Relaxed crystal structures

MgAlAsTe (Pca21), relaxed in HSE06:
{"group": "Pca2_1", "cell": {"a": 7.326, "b": 8.802, "c": 6.861}, "sites": [["Al", "4a", 0.0975, 0.0966, 0], ["Mg", "4a", 0.0713, 0.6508, -0.0214], ["As", "4a", 0.094, 0.1047, 0.3603], ["Te", "4a", 0.0574, 0.642, 0.3856]]}

MgAl3As3Te (Pca21), relaxed in HSE06:
{"group": "Pca2_1", "cell": {"a": 7.074, "b": 17.011, "c": 6.683}, "sites": [["Al", "4a", 0.0835, 0.0588, 0], ["Al", "4a", 0.5837, 0.1747, 0], ["Al", "4a", 0.1001, 0.2851, 0.0092], ["Mg", "4a", 0.5722, 0.4213, -0.0179], ["As", "4a", 0.0859, 0.0579, 0.3735], ["As", "4a", 0.5871, 0.1757, 0.3727], ["As", "4a", 0.0818, 0.2906, 0.3735], ["Te", "4a", 0.5453, 0.4235, 0.3963]]}

BeAlAsTe (Pca21), relaxed in HSE06:
{"group": "Pca2_1", "cell": {"a": 6.904, "b": 7.982, "c": 6.572}, "sites": [["Al", "4a", 0.0944, 0.1131, 0], ["Be", "4a", 0.0753, 0.6326, -0.0209], ["As", "4a", 0.0737, 0.1354, 0.3724], ["Te", "4a", 0.0908, 0.6184, 0.3529]]}

AlAs (Pbca), relaxed in HSE06:
{"group": "Pbca", "cell": {"a": 8.025, "b": 6.993, "c": 6.869}, "sites": [["Al", "8c", 0.1325, 0.0866, 0.1694], ["As", "8c", 0.1334, 0.4087, 0.3084]]}

MgAlAsTe (Pna21), relaxed in HSE06:
{"group": "Pna2_1", "cell": {"a": 7.28, "b": 8.678, "c": 7.072}, "sites": [["Al", "4a", 0.0899, 0.1463, -0.019], ["Mg", "4a", 0.427, 0.1069, 0.5191], ["As", "4a", 0.4082, 0.1344, 0.884], ["Te", "4a", 0.0681, 0.1149, 0.3604]]}

InGaSbAs (Pna21), relaxed in HSE06:
{"group": "Pna2_1", "cell": {"a": 7.402, "b": 8.653, "c": 7.115}, "sites": [["Ga", "4a", 0.0926, 0.1374, -0.019], ["In", "4a", 0.4233, 0.1146, 0.5054], ["As", "4a", 0.4125, 0.1365, 0.8778], ["Sb", "4a", 0.0733, 0.1134, 0.3537]]}

InGaSbAs (Pca21), relaxed in HSE06:
{"group": "Pca2_1", "cell": {"a": 7.399, "b": 8.712, "c": 7.047}, "sites": [["Ga", "4a", 0.0964, 0.1043, 0], ["In", "4a", 0.0698, 0.6474, -0.0199], ["As", "4a", 0.0954, 0.1014, 0.3584], ["Sb", "4a", 0.0647, 0.6433, 0.3767]]}

SrAlAsTe (Pca21), relaxed in HSE06:
{"group": "Pca2_1", "cell": {"a": 7.047, "b": 10.722, "c": 6.737}, "sites": [["Al", "4a", 0.1027, 0.0841, 0], ["Sr", "4a", 0.0128, 0.6494, -0.0699], ["As", "4a", 0.0834, 0.0812, 0.3597], ["Te", "4a", 0.0001, 0.6635, 0.4268]]}

Mg5Si3As6Te2 (I-43m), relaxed in HSE06:
{"group": "I-43m", "cell": {"a": 11.777}, "sites": [["Si", "12d", 0.25, 0.5, 0], ["Mg", "12e", 0.2806, 0, 0], ["Mg", "8c", 0.7499, 0.7499, 0.7499], ["As", "24g", 0.133, 0.133, 0.3994], ["Te", "8c", 0.8801, 0.8801, 0.8801]]}

AlAs (Pbca), relaxed in r2SCAN:
{"group": "Pbca", "cell": {"a": 16.093, "b": 6.967, "c": 6.663}, "sites": [["Al", "8c", 0.0668, 0.0871, 0.1677], ["Al", "8c", 0.1883, 0.9145, 0.67], ["As", "8c", 0.0662, 0.4151, 0.2963], ["As", "8c", 0.1884, 0.9159, 0.299]]}

Be3Al4As4Te3 (P63), relaxed in HSE06:
{"group": "P6_3", "cell": {"a": 10.559, "c": 6.577}, "sites": [["Be", "6c", 0.2449, 0.0492, -0.02], ["Te", "6c", 0.2326, 0.0464, 0.3542], ["Al", "6c", 0.4874, 0.0928, 0.5032], ["As", "6c", 0.4653, 0.0964, 0.8742], ["Al", "2b", "1/3", "2/3", 0.4925], ["As", "2b", "1/3", "2/3", 0.8696]]}
